Relaxed structures from a DFT study of S on Pt's site at the coherent twin boundary on (111) in Pt (Fm-3m)

They can include metastable forms and reference structures, such as a clean host or a free molecule. Learned potentials proposed many of the starting structures, and made any amorphous part.

A guest at one site (Pt191S), relaxed in r2SCAN:
192
Lattice="8.3613 -4.8274 0 0 9.6548 0 0 0 36.4897" pbc="T T T"
Pt 5.574 -3.218 2.239
Pt 1.395 -0.805 2.241
Pt 4.179 -0.805 2.241
Pt 6.963 -0.802 2.237
Pt 0.001 1.611 2.241
Pt 2.787 1.609 2.243
Pt 5.574 1.611 2.241
Pt 1.392 4.021 2.241
Pt 4.182 4.021 2.241
Pt 6.972 4.025 2.237
Pt 0 6.437 2.239
Pt 2.787 6.431 2.237
Pt 6.969 -4.022 4.515
Pt 5.573 -1.608 4.515
Pt 8.359 -1.608 4.512
Pt 1.395 0.805 4.52
Pt 4.179 0.805 4.52
Pt 6.966 0.805 4.515
Pt 2.787 3.217 4.52
Pt 5.577 3.22 4.512
Pt 1.394 5.63 4.515
Pt 4.18 5.63 4.515
Pt 0.001 8.047 4.515
Pt 2.787 8.043 4.512
Pt 6.968 -2.412 6.783
Pt 0.006 0.004 6.792
Pt 2.787 0.003 6.801
Pt 5.568 0.004 6.792
Pt 8.36 -0.001 6.783
Pt 1.396 2.412 6.801
Pt 4.178 2.412 6.801
Pt 6.968 2.415 6.783
Pt 2.787 4.82 6.792
Pt 5.575 4.827 6.783
Pt 1.395 7.241 6.783
Pt 4.18 7.241 6.783
Pt 5.574 -3.218 9.085
Pt 8.358 -3.217 9.085
Pt 4.181 -0.808 9.085
Pt 6.966 -0.804 9.085
S 2.787 1.609 9.085
Pt 5.577 1.611 9.085
Pt 1.391 4.024 9.085
Pt 4.184 4.024 9.085
Pt 6.969 4.024 9.085
Pt 0 6.437 9.085
Pt 2.787 6.435 9.085
Pt 1.394 8.847 9.085
Pt 6.968 -2.412 11.388
Pt 0.006 0.004 11.379
Pt 2.787 0.003 11.37
Pt 5.568 0.004 11.379
Pt 8.36 -0.001 11.388
Pt 1.396 2.412 11.37
Pt 4.178 2.412 11.37
Pt 6.968 2.415 11.388
Pt 2.787 4.82 11.379
Pt 5.575 4.827 11.388
Pt 1.395 7.241 11.388
Pt 4.18 7.241 11.388
Pt 6.969 -4.022 13.656
Pt 5.573 -1.608 13.656
Pt 8.359 -1.608 13.659
Pt 1.395 0.805 13.65
Pt 4.179 0.805 13.65
Pt 6.966 0.805 13.656
Pt 2.787 3.217 13.65
Pt 5.577 3.22 13.659
Pt 1.394 5.63 13.656
Pt 4.18 5.63 13.656
Pt 0.001 8.047 13.656
Pt 2.787 8.043 13.659
Pt 5.574 -3.218 15.932
Pt 1.395 -0.805 15.929
Pt 4.179 -0.805 15.929
Pt 6.963 -0.802 15.934
Pt 0.001 1.611 15.929
Pt 2.787 1.609 15.928
Pt 5.574 1.611 15.929
Pt 1.392 4.021 15.929
Pt 4.182 4.021 15.929
Pt 6.972 4.025 15.934
Pt 0 6.437 15.932
Pt 2.787 6.431 15.934
Pt 4.181 -2.413 18.207
Pt 6.968 -2.414 18.207
Pt 0.001 0 18.207
Pt 2.787 0 18.205
Pt 5.573 0 18.207
Pt 1.394 2.414 18.205
Pt 4.18 2.414 18.205
Pt 6.967 2.413 18.207
Pt 0 4.827 18.207
Pt 2.787 4.826 18.207
Pt 5.574 4.827 18.207
Pt 1.394 7.242 18.207
Pt 6.967 -4.023 20.483
Pt 2.787 -1.608 20.483
Pt 5.575 -1.609 20.483
Pt 1.393 0.804 20.482
Pt 4.181 0.804 20.482
Pt 6.968 0.804 20.483
Pt 0.001 3.218 20.483
Pt 2.787 3.219 20.482
Pt 5.574 3.218 20.483
Pt 1.393 5.632 20.483
Pt 4.181 5.632 20.483
Pt 0 8.045 20.483
Pt 5.574 -3.218 22.758
Pt 1.394 -0.804 22.757
Pt 4.181 -0.804 22.757
Pt 6.968 -0.805 22.758
Pt 0 1.609 22.757
Pt 2.787 1.609 22.756
Pt 5.574 1.609 22.757
Pt 1.394 4.023 22.757
Pt 4.18 4.023 22.757
Pt 6.968 4.023 22.758
Pt 0 6.437 22.758
Pt 2.787 6.437 22.758
Pt 4.181 -2.413 25.029
Pt 6.968 -2.414 25.029
Pt 0 0 25.029
Pt 2.787 0 25.029
Pt 5.575 0 25.029
Pt 1.394 2.414 25.029
Pt 4.181 2.414 25.029
Pt 6.967 2.413 25.029
Pt 0.001 4.827 25.029
Pt 2.787 4.828 25.029
Pt 5.574 4.827 25.029
Pt 1.393 7.242 25.029
Pt 6.968 -4.023 27.33
Pt 2.787 -1.609 27.33
Pt 5.574 -1.609 27.33
Pt 1.393 0.804 27.33
Pt 4.181 0.804 27.33
Pt 6.968 0.805 27.33
Pt 0 3.218 27.33
Pt 2.787 3.219 27.33
Pt 5.574 3.218 27.33
Pt 1.393 5.632 27.33
Pt 4.181 5.632 27.33
Pt 0 8.046 27.33
Pt 4.181 -2.413 29.632
Pt 6.968 -2.414 29.632
Pt 0 0 29.632
Pt 2.787 0 29.632
Pt 5.575 0 29.632
Pt 1.394 2.414 29.632
Pt 4.181 2.414 29.632
Pt 6.967 2.413 29.632
Pt 0.001 4.827 29.632
Pt 2.787 4.828 29.632
Pt 5.574 4.827 29.632
Pt 1.393 7.242 29.632
Pt 5.574 -3.218 31.902
Pt 1.394 -0.804 31.903
Pt 4.181 -0.804 31.903
Pt 6.968 -0.805 31.903
Pt 0 1.609 31.903
Pt 2.787 1.609 31.905
Pt 5.574 1.609 31.903
Pt 1.394 4.023 31.903
Pt 4.18 4.023 31.903
Pt 6.968 4.023 31.903
Pt 0 6.437 31.902
Pt 2.787 6.437 31.903
Pt 6.967 -4.023 34.177
Pt 2.787 -1.608 34.178
Pt 5.575 -1.609 34.177
Pt 1.393 0.804 34.179
Pt 4.181 0.804 34.179
Pt 6.968 0.804 34.177
Pt 0.001 3.218 34.178
Pt 2.787 3.219 34.179
Pt 5.574 3.218 34.178
Pt 1.393 5.632 34.177
Pt 4.181 5.632 34.177
Pt 0 8.045 34.177
Pt 4.181 -2.413 36.453
Pt 6.968 -2.414 36.453
Pt 0.001 0 36.454
Pt 2.787 0 36.455
Pt 5.573 0 36.454
Pt 1.394 2.414 36.455
Pt 4.18 2.414 36.455
Pt 6.967 2.413 36.453
Pt 0 4.827 36.453
Pt 2.787 4.826 36.454
Pt 5.574 4.827 36.453
Pt 1.394 7.242 36.453

A guest at one site (Pt191S), relaxed in r2SCAN:
192
Lattice="8.3613 -4.8274 0 0 9.6548 0 0 0 36.4897" pbc="T T T"
Pt 5.573 -3.218 2.243
Pt 1.396 -0.806 2.233
Pt 4.181 -0.807 2.238
Pt 6.97 -0.803 2.238
Pt 0 1.612 2.233
Pt 2.788 1.61 2.243
Pt 5.572 1.61 2.238
Pt 1.391 4.024 2.238
Pt 4.181 4.02 2.238
Pt 6.966 4.022 2.233
Pt 0 6.436 2.243
Pt 2.789 6.438 2.238
Pt 6.91 -3.989 4.518
Pt 2.798 -1.615 4.527
Pt 5.567 -1.597 4.52
Pt 1.451 0.838 4.518
Pt 4.195 0.804 4.52
Pt 6.961 0.792 4.52
Pt 0 3.231 4.527
Pt 2.794 3.231 4.52
Pt 5.563 3.212 4.527
Pt 1.401 5.62 4.52
Pt 4.166 5.632 4.52
Pt 0 7.979 4.518
S 0 0 6.067
Pt 4.19 -2.419 6.798
Pt 6.975 -2.408 6.819
Pt 2.789 -0.009 6.819
Pt 5.574 0 6.792
Pt 1.386 2.42 6.819
Pt 4.171 2.408 6.798
Pt 6.959 2.417 6.819
Pt 0 4.839 6.798
Pt 2.787 4.827 6.792
Pt 5.573 4.818 6.819
Pt 1.402 7.244 6.819
Pt 5.594 -3.229 9.096
Pt 1.389 -0.802 9.08
Pt 4.178 -0.805 9.097
Pt 6.97 -0.806 9.097
Pt 0 1.604 9.08
Pt 2.768 1.598 9.096
Pt 5.575 1.611 9.097
Pt 1.392 4.021 9.097
Pt 4.183 4.022 9.097
Pt 6.972 4.025 9.08
Pt 2.787 6.439 9.097
Pt 0 6.459 9.096
Pt 4.176 -2.411 11.391
Pt 6.964 -2.416 11.399
Pt 0 0 11.369
Pt 2.787 0.005 11.399
Pt 5.574 0 11.395
Pt 1.398 2.411 11.399
Pt 4.185 2.416 11.391
Pt 6.972 2.411 11.399
Pt 0 4.822 11.391
Pt 2.787 4.827 11.395
Pt 5.574 4.832 11.399
Pt 1.39 7.239 11.399
Pt 6.97 -4.024 13.661
Pt 2.785 -1.608 13.665
Pt 5.571 -1.609 13.666
Pt 1.391 0.803 13.661
Pt 4.182 0.807 13.666
Pt 6.969 0.802 13.666
Pt 0 3.216 13.665
Pt 2.79 3.218 13.666
Pt 5.576 3.219 13.665
Pt 1.392 5.629 13.666
Pt 4.179 5.635 13.666
Pt 0 8.049 13.661
Pt 5.575 -3.218 15.939
Pt 1.393 -0.804 15.936
Pt 4.181 -0.805 15.938
Pt 6.968 -0.804 15.938
Pt 0 1.609 15.936
Pt 2.787 1.609 15.939
Pt 5.574 1.609 15.938
Pt 1.393 4.023 15.938
Pt 4.18 4.022 15.938
Pt 6.968 4.023 15.936
Pt 0 6.437 15.939
Pt 2.788 6.436 15.938
Pt 4.181 -2.414 18.214
Pt 6.968 -2.413 18.211
Pt 0 0 18.211
Pt 2.787 0 18.211
Pt 5.574 0 18.214
Pt 1.393 2.414 18.211
Pt 4.18 2.413 18.214
Pt 6.967 2.414 18.211
Pt 0 4.828 18.214
Pt 2.787 4.827 18.214
Pt 5.574 4.827 18.211
Pt 1.394 7.241 18.211
Pt 6.968 -4.023 20.486
Pt 2.787 -1.609 20.487
Pt 5.575 -1.609 20.488
Pt 1.393 0.804 20.486
Pt 4.18 0.804 20.488
Pt 6.968 0.805 20.488
Pt 0 3.218 20.487
Pt 2.786 3.218 20.488
Pt 5.574 3.218 20.487
Pt 1.394 5.633 20.488
Pt 4.181 5.631 20.488
Pt 0 8.046 20.486
Pt 5.575 -3.219 22.76
Pt 1.394 -0.805 22.76
Pt 4.181 -0.805 22.761
Pt 6.968 -0.804 22.761
Pt 0 1.609 22.76
Pt 2.787 1.609 22.76
Pt 5.574 1.609 22.761
Pt 1.393 4.023 22.761
Pt 4.181 4.023 22.761
Pt 6.967 4.023 22.76
Pt 0 6.437 22.76
Pt 2.787 6.437 22.761
Pt 4.181 -2.414 25.031
Pt 6.968 -2.413 25.03
Pt 0 0 25.03
Pt 2.787 0 25.03
Pt 5.574 0 25.031
Pt 1.393 2.414 25.03
Pt 4.18 2.413 25.031
Pt 6.967 2.414 25.03
Pt 0 4.828 25.031
Pt 2.787 4.827 25.031
Pt 5.574 4.827 25.03
Pt 1.394 7.241 25.03
Pt 6.968 -4.023 27.33
Pt 2.787 -1.609 27.33
Pt 5.575 -1.609 27.331
Pt 1.393 0.804 27.33
Pt 4.18 0.804 27.331
Pt 6.968 0.805 27.331
Pt 0 3.218 27.33
Pt 2.786 3.218 27.331
Pt 5.574 3.218 27.33
Pt 1.394 5.633 27.331
Pt 4.181 5.631 27.331
Pt 0 8.046 27.33
Pt 4.18 -2.413 29.631
Pt 6.967 -2.413 29.63
Pt 0 0 29.632
Pt 2.788 0 29.63
Pt 5.574 0 29.631
Pt 1.394 2.414 29.63
Pt 4.181 2.414 29.631
Pt 6.968 2.413 29.63
Pt 0 4.827 29.631
Pt 2.787 4.827 29.631
Pt 5.574 4.828 29.63
Pt 1.393 7.24 29.63
Pt 5.573 -3.218 31.901
Pt 1.394 -0.805 31.898
Pt 4.181 -0.803 31.901
Pt 6.967 -0.805 31.901
Pt 0 1.609 31.898
Pt 2.788 1.61 31.901
Pt 5.575 1.609 31.901
Pt 1.394 4.022 31.901
Pt 4.181 4.024 31.901
Pt 6.968 4.023 31.898
Pt 0 6.435 31.901
Pt 2.786 6.436 31.901
Pt 6.967 -4.023 34.173
Pt 2.779 -1.605 34.168
Pt 5.571 -1.609 34.175
Pt 1.394 0.805 34.173
Pt 4.182 0.807 34.175
Pt 6.969 0.802 34.175
Pt 0 3.209 34.168
Pt 2.79 3.219 34.175
Pt 5.582 3.223 34.168
Pt 1.392 5.629 34.175
Pt 4.179 5.635 34.175
Pt 0 8.045 34.173
Pt 4.167 -2.406 36.442
Pt 6.96 -2.415 36.45
Pt 0 0 36.449
Pt 2.79 0.007 36.45
Pt 1.401 2.412 36.45
Pt 4.194 2.421 36.442
Pt 6.973 2.408 36.45
Pt 0 4.812 36.442
Pt 5.571 4.835 36.45
Pt 1.389 7.235 36.45
Pt 5.574 0 36.452
Pt 2.787 4.827 36.452

A guest at one site (Pt191S), relaxed in r2SCAN:
192
Lattice="8.3613 -4.8274 0 0 9.6548 0 0 0 36.4897" pbc="T T T"
Pt 5.584 -3.221 2.222
Pt 4.171 -0.799 2.228
Pt 6.975 -0.812 2.222
Pt 5.564 1.607 2.222
Pt 1.394 4.012 2.228
Pt 4.173 4.015 2.222
Pt 6.977 4.028 2.228
Pt 0.003 6.447 2.222
Pt 2.784 6.447 2.222
Pt 1.394 -0.779 2.257
Pt 0.022 1.597 2.257
Pt 2.765 1.597 2.257
Pt 6.97 -4.016 4.481
Pt 5.569 -1.606 4.491
Pt 8.357 -1.615 4.481
Pt 4.178 0.811 4.481
Pt 6.968 0.805 4.491
Pt 2.792 3.213 4.481
Pt 5.58 3.221 4.491
Pt 1.394 5.626 4.491
Pt 4.181 5.632 4.491
Pt 0.007 8.044 4.481
Pt 2.78 8.044 4.481
S 1.394 0.805 5.288
Pt 6.959 -2.408 6.771
Pt 2.859 -0.042 6.797
Pt 5.596 -0.004 6.77
Pt 8.354 0.021 6.77
Pt 4.19 2.419 6.771
Pt 6.954 2.397 6.77
Pt 1.394 2.497 6.797
Pt 2.795 4.848 6.77
Pt 5.552 4.824 6.77
Pt 8.289 4.786 6.797
Pt 1.394 7.231 6.771
Pt 4.195 7.224 6.77
Pt 1.394 -0.803 9.096
Pt 4.199 -0.815 9.084
Pt 6.977 -0.807 9.085
Pt 0.001 1.608 9.096
Pt 2.786 1.608 9.096
Pt 5.567 1.602 9.085
Pt 8.359 1.618 9.085
Pt 1.394 4.044 9.084
Pt 4.171 4.02 9.085
Pt 6.949 4.012 9.084
Pt 2.79 6.446 9.085
Pt 5.581 6.43 9.085
Pt 6.965 -2.412 11.39
Pt 2.79 -0.002 11.388
Pt 5.576 0.002 11.392
Pt 8.358 0 11.392
Pt 1.394 2.417 11.388
Pt 4.184 2.415 11.39
Pt 6.969 2.411 11.392
Pt 2.79 4.828 11.392
Pt 5.572 4.83 11.392
Pt 8.358 4.826 11.388
Pt 1.394 7.238 11.39
Pt 4.18 7.238 11.392
Pt 6.968 -4.023 13.66
Pt 2.787 -1.609 13.66
Pt 5.575 -1.61 13.661
Pt 1.394 0.805 13.656
Pt 4.18 0.804 13.66
Pt 6.968 0.805 13.67
Pt 0 3.218 13.66
Pt 2.787 3.218 13.66
Pt 5.573 3.218 13.661
Pt 1.394 5.633 13.661
Pt 4.181 5.632 13.67
Pt 0 8.046 13.66
Pt 5.575 -3.218 15.936
Pt 1.394 -0.804 15.931
Pt 4.181 -0.805 15.933
Pt 6.968 -0.805 15.936
Pt 0.001 1.609 15.931
Pt 2.787 1.609 15.931
Pt 5.573 1.609 15.936
Pt 1.394 4.024 15.933
Pt 4.18 4.022 15.936
Pt 6.967 4.022 15.933
Pt 0 6.437 15.936
Pt 2.787 6.437 15.936
Pt 4.181 -2.413 18.21
Pt 6.969 -2.414 18.208
Pt 0 0 18.207
Pt 2.787 0 18.207
Pt 5.574 -0.001 18.21
Pt 1.394 2.414 18.207
Pt 4.18 2.413 18.208
Pt 6.967 2.414 18.21
Pt 0 4.828 18.21
Pt 2.787 4.828 18.21
Pt 5.574 4.827 18.21
Pt 1.394 7.242 18.208
Pt 6.968 -4.023 20.483
Pt 2.787 -1.609 20.483
Pt 5.574 -1.609 20.484
Pt 1.394 0.805 20.483
Pt 4.18 0.804 20.483
Pt 6.968 0.805 20.484
Pt 0 3.218 20.483
Pt 2.787 3.218 20.483
Pt 5.574 3.218 20.484
Pt 1.394 5.632 20.484
Pt 4.181 5.632 20.484
Pt 0 8.046 20.483
Pt 5.575 -3.218 22.756
Pt 1.394 -0.805 22.756
Pt 4.181 -0.805 22.757
Pt 6.968 -0.805 22.756
Pt 0 1.609 22.756
Pt 2.787 1.609 22.756
Pt 5.574 1.609 22.756
Pt 1.394 4.023 22.757
Pt 4.18 4.023 22.756
Pt 6.968 4.023 22.757
Pt 0 6.437 22.756
Pt 2.787 6.437 22.756
Pt 4.181 -2.413 25.025
Pt 6.969 -2.414 25.026
Pt 0 0 25.027
Pt 2.787 0 25.027
Pt 5.574 0 25.025
Pt 1.394 2.414 25.027
Pt 4.18 2.413 25.026
Pt 6.968 2.414 25.025
Pt 0 4.827 25.025
Pt 2.787 4.827 25.025
Pt 5.574 4.827 25.025
Pt 1.394 7.242 25.026
Pt 6.968 -4.023 27.327
Pt 2.787 -1.609 27.327
Pt 5.574 -1.609 27.324
Pt 1.394 0.805 27.329
Pt 4.18 0.804 27.327
Pt 6.968 0.805 27.322
Pt 0 3.218 27.327
Pt 2.787 3.218 27.327
Pt 5.574 3.218 27.324
Pt 1.394 5.632 27.324
Pt 4.181 5.632 27.322
Pt 0 8.046 27.327
Pt 4.181 -2.414 29.623
Pt 6.969 -2.414 29.625
Pt -0.001 0 29.631
Pt 2.788 0 29.631
Pt 5.575 -0.001 29.623
Pt 1.394 2.415 29.631
Pt 4.18 2.413 29.625
Pt 6.967 2.414 29.623
Pt 0 4.828 29.623
Pt 2.787 4.828 29.623
Pt 5.574 4.827 29.623
Pt 1.394 7.242 29.625
Pt 1.394 -0.803 31.9
Pt 4.182 -0.806 31.898
Pt 6.97 -0.805 31.892
Pt 0.001 1.608 31.9
Pt 2.786 1.608 31.9
Pt 5.573 1.607 31.892
Pt 8.36 1.611 31.892
Pt 1.394 4.025 31.898
Pt 4.178 4.023 31.892
Pt 6.966 4.022 31.898
Pt 2.788 6.439 31.892
Pt 5.576 6.435 31.892
Pt 6.97 -4.023 34.171
Pt 2.786 -1.607 34.171
Pt 5.571 -1.607 34.161
Pt 1.394 0.805 34.184
Pt 4.178 0.805 34.171
Pt 6.968 0.805 34.164
Pt 0.001 3.216 34.171
Pt 2.786 3.216 34.171
Pt 5.577 3.22 34.161
Pt 1.394 5.628 34.161
Pt 4.181 5.632 34.164
Pt 0.001 8.048 34.171
Pt 4.179 -2.413 36.442
Pt 6.959 -2.409 36.43
Pt 5.573 0.001 36.442
Pt 4.189 2.419 36.43
Pt 6.969 2.414 36.442
Pt 0 4.826 36.442
Pt 2.787 4.826 36.442
Pt 5.575 4.828 36.442
Pt 1.394 7.231 36.43
Pt 0.003 0.002 36.462
Pt 2.784 0.002 36.462
Pt 1.394 2.41 36.462

A guest at one site (Pt191S), relaxed in r2SCAN:
192
Lattice="8.3613 -4.8274 0 0 9.6548 0 0 0 36.4897" pbc="T T T"
Pt 5.574 -3.218 2.221
Pt 1.402 -0.808 2.206
Pt 4.173 -0.808 2.206
Pt 6.96 -0.8 2.22
Pt 0.001 1.618 2.206
Pt 5.573 1.618 2.206
Pt 1.387 4.018 2.206
Pt 4.188 4.018 2.206
Pt 6.975 4.027 2.22
Pt 0 6.437 2.221
Pt 2.787 6.428 2.22
S 2.787 1.609 2.98
Pt 5.584 -1.624 4.503
Pt 8.351 -1.603 4.501
Pt 1.331 0.768 4.514
Pt 4.243 0.768 4.514
Pt 6.985 0.804 4.503
Pt 5.585 3.224 4.501
Pt 8.352 3.204 4.503
Pt 2.787 3.291 4.514
Pt 1.386 5.647 4.503
Pt 4.188 5.647 4.503
Pt 6.95 5.631 4.503
Pt 2.787 8.033 4.501
Pt 6.968 -2.412 6.786
Pt 2.787 -0.003 6.791
Pt 5.579 -0.003 6.783
Pt 8.36 -0.001 6.786
Pt 1.391 2.415 6.791
Pt 4.183 2.415 6.791
Pt 6.968 2.415 6.786
Pt 2.787 4.833 6.783
Pt 5.576 4.827 6.786
Pt 8.357 4.825 6.783
Pt 1.395 7.24 6.786
Pt 4.179 7.24 6.786
Pt 5.574 -3.218 9.089
Pt 8.36 -3.234 9.088
Pt 4.195 -0.798 9.088
Pt 6.998 -0.822 9.1
Pt 2.787 1.609 9.084
Pt 5.576 1.594 9.088
Pt 1.406 4.032 9.088
Pt 4.168 4.032 9.088
Pt 6.937 4.005 9.1
Pt 0 6.437 9.089
Pt 2.787 6.472 9.1
Pt 1.379 8.857 9.088
Pt 4.184 -2.41 11.394
Pt 6.969 -2.418 11.394
Pt 2.787 0 11.385
Pt 5.577 -0.002 11.39
Pt 1.394 2.414 11.385
Pt 4.18 2.414 11.385
Pt 6.966 2.409 11.394
Pt 0.005 4.828 11.394
Pt 2.787 4.831 11.39
Pt 5.57 4.828 11.394
Pt 8.358 4.826 11.39
Pt 1.39 7.245 11.394
Pt 6.967 -4.023 13.661
Pt 2.787 -1.607 13.66
Pt 5.575 -1.609 13.661
Pt 1.394 0.805 13.658
Pt 4.18 0.805 13.658
Pt 6.968 0.804 13.661
Pt 0.002 3.217 13.66
Pt 2.787 3.218 13.658
Pt 5.572 3.217 13.66
Pt 1.394 5.633 13.661
Pt 4.18 5.633 13.661
Pt -0.001 8.046 13.661
Pt 5.574 -3.218 15.934
Pt 1.394 -0.804 15.932
Pt 4.18 -0.804 15.932
Pt 6.967 -0.804 15.932
Pt 0.001 1.609 15.932
Pt 2.787 1.609 15.932
Pt 5.574 1.609 15.932
Pt 1.394 4.022 15.932
Pt 4.18 4.022 15.932
Pt 6.968 4.023 15.932
Pt 0 6.437 15.934
Pt 2.787 6.436 15.932
Pt 4.18 -2.414 18.207
Pt 6.968 -2.414 18.207
Pt 0 0 18.207
Pt 2.787 0 18.208
Pt 5.574 0 18.207
Pt 1.394 2.414 18.208
Pt 4.18 2.414 18.208
Pt 6.968 2.414 18.207
Pt 0 4.827 18.207
Pt 2.787 4.827 18.207
Pt 5.574 4.827 18.207
Pt 1.394 7.241 18.207
Pt 6.968 -4.023 20.481
Pt 2.787 -1.609 20.481
Pt 5.574 -1.609 20.481
Pt 1.394 0.805 20.483
Pt 4.18 0.805 20.483
Pt 6.968 0.804 20.481
Pt 0 3.218 20.481
Pt 2.787 3.218 20.483
Pt 5.574 3.218 20.481
Pt 1.394 5.632 20.481
Pt 4.18 5.632 20.481
Pt 0 8.046 20.481
Pt 5.574 -3.218 22.753
Pt 1.394 -0.804 22.755
Pt 4.18 -0.804 22.755
Pt 6.967 -0.804 22.754
Pt 0 1.609 22.755
Pt 2.787 1.609 22.758
Pt 5.574 1.609 22.755
Pt 1.394 4.022 22.755
Pt 4.181 4.022 22.755
Pt 6.968 4.023 22.754
Pt 0 6.437 22.753
Pt 2.787 6.436 22.754
Pt 4.18 -2.414 25.023
Pt 6.968 -2.413 25.023
Pt 0.001 0.001 25.025
Pt 2.787 0.001 25.028
Pt 5.573 0.001 25.025
Pt 1.394 2.413 25.028
Pt 4.18 2.413 25.028
Pt 6.968 2.414 25.023
Pt 0 4.827 25.023
Pt 2.787 4.826 25.025
Pt 5.574 4.827 25.023
Pt 1.394 7.241 25.023
Pt 6.968 -4.023 27.322
Pt 2.787 -1.609 27.323
Pt 5.574 -1.609 27.322
Pt 1.393 0.804 27.331
Pt 4.181 0.804 27.331
Pt 6.968 0.805 27.322
Pt 0 3.218 27.323
Pt 2.787 3.219 27.331
Pt 5.574 3.218 27.323
Pt 1.394 5.632 27.322
Pt 4.181 5.632 27.322
Pt 0 8.046 27.322
Pt 4.182 -2.411 29.621
Pt 6.969 -2.416 29.621
Pt 2.787 0.001 29.629
Pt 5.576 -0.001 29.627
Pt 1.394 2.413 29.629
Pt 4.18 2.413 29.629
Pt 6.966 2.411 29.621
Pt 0.003 4.827 29.621
Pt 2.787 4.83 29.627
Pt 5.571 4.827 29.621
Pt 8.359 4.826 29.627
Pt 1.392 7.244 29.621
Pt 5.574 -3.218 31.89
Pt 1.395 -0.803 31.897
Pt 4.179 -0.803 31.897
Pt 6.964 -0.802 31.886
Pt 0.002 1.609 31.897
Pt 2.787 1.609 31.909
Pt 5.572 1.609 31.897
Pt 1.394 4.021 31.897
Pt 4.18 4.021 31.897
Pt 6.971 4.025 31.886
Pt 0 6.437 31.89
Pt 2.787 6.432 31.886
Pt 6.969 -4.022 34.167
Pt 5.573 -1.609 34.167
Pt 8.352 -1.604 34.154
Pt 1.396 0.806 34.185
Pt 4.178 0.806 34.185
Pt 6.967 0.806 34.167
Pt 2.787 3.215 34.185
Pt 5.583 3.224 34.154
Pt 1.393 5.63 34.167
Pt 4.181 5.63 34.167
Pt 0.002 8.046 34.167
Pt 2.787 8.035 34.154
Pt 4.178 -2.405 36.437
Pt 6.977 -2.416 36.437
Pt 0.01 0.006 36.443
Pt 5.565 0.006 36.443
Pt 6.959 2.412 36.437
Pt 0.006 4.821 36.437
Pt 2.787 4.816 36.443
Pt 5.568 4.821 36.437
Pt 1.396 7.25 36.437
Pt 2.787 0.024 36.467
Pt 1.414 2.402 36.467
Pt 4.16 2.402 36.467
